Relaxed surfaces of InN5Sc5 (P4/mmm)

Miller indices refer to the conventional cell with roughly a = 3.2 Å, c = 14.3 Å. A slab's termination, or an adsorbate's site, needn't be the most stable one. Unless it was free, the lattice is the bulk crystal's, which may come from another functional.

A (111) slab (10 In, 50 N and 50 Sc atoms), relaxed in r2SCAN:
110
Lattice="8.9383 0 0 2.2346 14.3415 0 0 0 25.9364" pbc="T T F"
In 8.933 7.321 7.321
N 8.939 9.53 7.971
Sc 2.3 9.62 8.031
Sc 6.638 9.621 8.03
N 4.47 9.676 8.032
N 2.226 11.747 8.244
N 6.713 11.748 8.245
Sc 8.939 11.749 8.259
Sc 4.469 11.778 8.27
Sc 2.231 13.963 8.591
N 4.469 13.993 8.579
Sc 6.707 13.961 8.592
N 8.938 13.968 8.571
Sc 2.234 1.817 8.929
Sc 6.704 1.816 8.93
N 4.471 1.86 8.918
N 8.935 1.858 8.916
In 2.312 6.346 9.245
Sc 4.47 3.926 9.308
Sc 8.937 3.931 9.292
N 2.226 3.998 9.283
N 6.708 3.999 9.282
In 6.638 6.35 9.266
Sc 4.469 9.214 10.09
Sc 8.938 9.23 10.116
N 2.238 9.296 10.117
N 6.701 9.296 10.118
Sc 2.237 11.44 10.445
N 4.469 11.44 10.435
Sc 6.701 11.439 10.445
N 8.938 11.416 10.408
N 2.232 13.649 10.74
N 6.706 13.649 10.741
Sc 4.469 13.639 10.761
Sc 8.938 13.637 10.759
N 2.235 1.529 11.088
Sc 4.471 1.497 11.118
N 6.703 1.525 11.083
Sc 8.936 1.498 11.115
N 4.468 3.689 11.417
N 8.938 3.681 11.415
Sc 2.228 3.707 11.454
Sc 6.709 3.714 11.461
In 4.459 6.291 11.779
In 8.943 6.292 11.827
Sc 2.238 8.883 12.272
N 4.469 8.894 12.308
Sc 6.7 8.878 12.272
N 8.94 8.894 12.304
N 2.234 11.069 12.635
Sc 4.469 11.083 12.625
N 6.704 11.067 12.636
Sc 8.938 11.084 12.632
Sc 2.235 13.297 12.968
N 4.469 13.302 12.974
Sc 6.704 13.297 12.968
N 8.938 13.292 12.963
Sc 2.235 1.168 13.304
N 4.469 1.185 13.301
Sc 6.703 1.17 13.311
N 8.939 1.184 13.302
N 2.233 3.358 13.633
N 6.704 3.359 13.628
Sc 4.473 3.375 13.664
Sc 8.935 3.369 13.664
In 2.23 5.96 14.109
In 6.714 5.961 14.157
Sc 4.464 8.538 14.476
Sc 8.945 8.546 14.482
N 2.235 8.571 14.521
N 6.705 8.563 14.519
N 8.938 10.723 14.848
Sc 2.237 10.755 14.821
Sc 6.702 10.755 14.819
N 4.47 10.727 14.853
N 2.237 12.945 15.196
N 6.702 12.945 15.196
Sc 4.469 12.957 15.178
Sc 8.939 12.955 15.176
N 2.235 0.837 15.529
Sc 4.472 0.814 15.491
N 6.704 0.812 15.501
Sc 8.936 0.813 15.492
Sc 2.234 3.023 15.82
N 4.472 2.957 15.818
Sc 6.704 3.038 15.846
N 8.935 2.956 15.82
Sc 2.236 8.322 16.644
Sc 6.703 8.327 16.628
In 4.535 5.903 16.67
In 8.861 5.907 16.691
N 4.465 8.254 16.654
N 8.947 8.254 16.654
N 2.238 10.395 17.02
Sc 4.469 10.437 17.006
N 6.701 10.393 17.018
Sc 8.939 10.436 17.007
Sc 2.238 12.631 17.346
Sc 6.7 12.633 17.345
N 4.47 12.626 17.366
N 8.938 12.601 17.358
Sc 2.234 0.503 17.678
N 4.46 0.505 17.692
Sc 6.704 0.475 17.667
N 8.947 0.505 17.693
Sc 4.535 2.631 17.907
N 6.703 2.577 17.904
Sc 8.873 2.633 17.906
N 2.234 2.723 17.965
In 2.24 4.931 18.615

A (112) slab (5 In, 25 N and 25 Sc atoms), relaxed in r2SCAN:
55
Lattice="4.4691 0 0 0 14.8546 0 0 0 26.1107" pbc="T T F"
N 0 9.314 7.618
Sc 2.235 9.295 7.579
Sc 0 11.34 8.183
N 2.235 11.332 8.177
In 2.235 6.201 8.643
N 0 13.51 8.819
Sc 2.235 13.478 8.827
Sc 0 0.746 9.493
N 2.235 0.789 9.488
N 2.235 8.491 9.589
Sc 0 8.551 9.597
Sc 2.235 2.79 10.163
N 0 2.869 10.16
N 0 10.675 10.26
Sc 2.235 10.7 10.286
In 0 5.162 10.512
Sc 0 12.832 10.927
N 2.235 12.823 10.903
N 0 0.128 11.565
Sc 2.235 0.103 11.598
Sc 2.235 7.882 11.741
N 0 7.946 11.784
N 2.235 2.218 12.215
Sc 0 2.24 12.286
Sc 0 10.014 12.386
N 2.235 10.005 12.383
In 2.235 4.738 13.055
N 0 12.165 13.055
Sc 2.235 12.165 13.055
Sc 0 14.317 13.725
N 2.235 14.326 13.728
Sc 0 7.236 13.825
N 2.235 7.258 13.896
N 0 1.531 14.326
Sc 2.235 1.594 14.37
N 0 9.348 14.545
Sc 2.235 9.373 14.513
Sc 0 11.499 15.184
N 2.235 11.508 15.207
In 0 4.315 15.599
Sc 2.235 13.631 15.825
Sc 2.235 6.686 15.947
N 0 13.656 15.85
N 0 6.607 15.95
Sc 0 0.925 16.514
N 2.235 0.985 16.522
Sc 0 8.73 16.618
N 2.235 8.688 16.622
N 0 10.821 17.292
Sc 2.235 10.853 17.284
In 2.235 3.275 17.467
Sc 0 12.99 17.928
N 2.235 12.999 17.934
N 0 0.162 18.493
Sc 2.235 0.181 18.532

A (110) slab (5 In, 25 N and 25 Sc atoms), relaxed in r2SCAN:
55
Lattice="4.4691 0 0 0 14.1663 0 0 0 23.8383" pbc="T T F"
In 0 7.083 7.087
N 0 0 7.479
Sc 2.235 0 7.491
Sc 0 2.228 7.497
N 2.235 2.251 7.484
Sc 2.235 4.374 7.545
Sc 2.235 9.793 7.545
Sc 0 11.938 7.497
N 2.235 11.915 7.484
N 0 4.383 7.554
N 0 9.783 7.554
In 2.235 7.083 9.593
Sc 0 0 9.684
N 2.235 0 9.668
N 0 2.245 9.683
Sc 2.235 2.229 9.701
N 2.235 4.438 9.684
Sc 0 4.465 9.683
Sc 0 9.701 9.683
N 2.235 9.728 9.684
N 0 11.921 9.683
Sc 2.235 11.937 9.701
N 0 0 11.919
Sc 2.235 0 11.919
Sc 0 2.25 11.919
N 2.235 2.262 11.919
N 0 4.462 11.919
Sc 2.235 4.477 11.919
In 0 7.083 11.919
N 0 9.705 11.919
Sc 2.235 9.689 11.919
Sc 0 11.917 11.919
N 2.235 11.905 11.919
Sc 2.235 2.229 14.137
Sc 2.235 11.937 14.137
Sc 0 0 14.155
N 2.235 0 14.17
N 0 2.245 14.155
N 2.235 4.438 14.154
Sc 0 4.465 14.156
In 2.235 7.083 14.246
Sc 0 9.701 14.156
N 2.235 9.728 14.154
N 0 11.921 14.155
Sc 2.235 0 16.347
Sc 0 2.228 16.342
N 0 4.383 16.284
Sc 2.235 4.374 16.294
N 0 9.783 16.284
Sc 2.235 9.793 16.294
Sc 0 11.938 16.342
N 0 0 16.359
N 2.235 2.251 16.354
N 2.235 11.915 16.354
In 0 7.083 16.752
